Crystal record: LaMoNAs (P4/nmm)

This crystal was modelled from LaRuNAs (P4/nmm; itself a constructed crystal) by replacing Ru by Mo.

Method
We optimised the atoms and lattice with plane-wave r2SCAN in our DFT code, keeping the symmetry. For comparison we relaxed it with the hybrid HSE06 (our DFT code), PBEsol (our DFT code) and the machine-learned potential PET-OMat-S.

Computing times, on virtual CPUs of a shared AMD EPYC server
Method | k-points | One run
r2SCAN (our DFT code) | 9×9×5 | 46 s on 1 CPU
r2SCAN (VASP) | 9×9×5 | not given
PBEsol (our DFT code) | 9×9×5 | 36 s on 1 CPU
r2SCAN+SOC (our DFT code) | 9×9×5 | 3 min on 4 CPUs
HSE06 (our DFT code) | 7×7×4 | 59 s on 4 CPUs
PET-OMat-S | n/a | under 1 s on 1 CPU
PBEsol+DMFT (w2dynamics) | 8×8×4 | not given
One run is the wall time to compute the 8-atom cell from scratch, at fixed geometry with those k-points, plus any analysis of its bands, orbitals and charges, which differs between methods. DMFT's k-points and times are for primitive cells, which can have fewer atoms, and one run covers its bands and all the iterations of its loop.

A machine-learned potential finds that this structure, once disturbed, distorts and gains at least 12 meV per atom. HSE06 tends to make a metal's bands too wide and its moments too large, so a GGA is often nearer to measurement. The density of states is a broadened average over interpolated bands, and can be 20% or more from the value at the Fermi level itself.

Structure
The crystal is tetragonal (P4/nmm). Its primitive cell in POSCAR format:
LaMoNAs
1.0
4.004 0 0
0 4.004 0
0 0 8.906
N As Mo La
2 2 2 2
Direct
0.5 0 0.6171
0 0.5 0.3829
0.5 0 0.83
0 0.5 0.17
0 0 0
0.5 0.5 0
0.5 0 0.3508
0 0.5 0.6492

Properties
Property | Method and value
Formation energy (eV/atom) | r2SCAN gives −0.790, HSE06 gives −0.730, PBEsol gives −0.722, PET-OMat-S gives −0.684
Volume per atom (Å³) | r2SCAN gives 17.85, HSE06 gives 17.64, PBEsol gives 17.37, PET-OMat-S gives 17.90
Density of states at E_F (states/eV per atom) | r2SCAN gives 0.58, HSE06 gives 0.45, PBEsol gives 0.63
Highest phonon at Γ (cm⁻¹) | PBEsol gives 625, PET-OMat-S gives 582

It has no band gap in r2SCAN, and the states at the Fermi level are mainly Mo d. It has none in HSE06 either. Dynamical mean-field theory (PBEsol+DMFT in w2dynamics; U = 3.7 eV and J = 0.53 eV on Mo d; a static U of 2 eV on As p and 6 eV on N p; no 4f states) describes the paramagnet at 600 K. Such results depend on U and J, and some true Mott insulators stay metals. The paramagnet is a Fermi liquid. It has a mass enhancement of 1.2 and no large unscreened d moment.

Stability
At 0 K, PBEsol finds it unstable, with imaginary vibration at the zone centre (down to 101i cm⁻¹).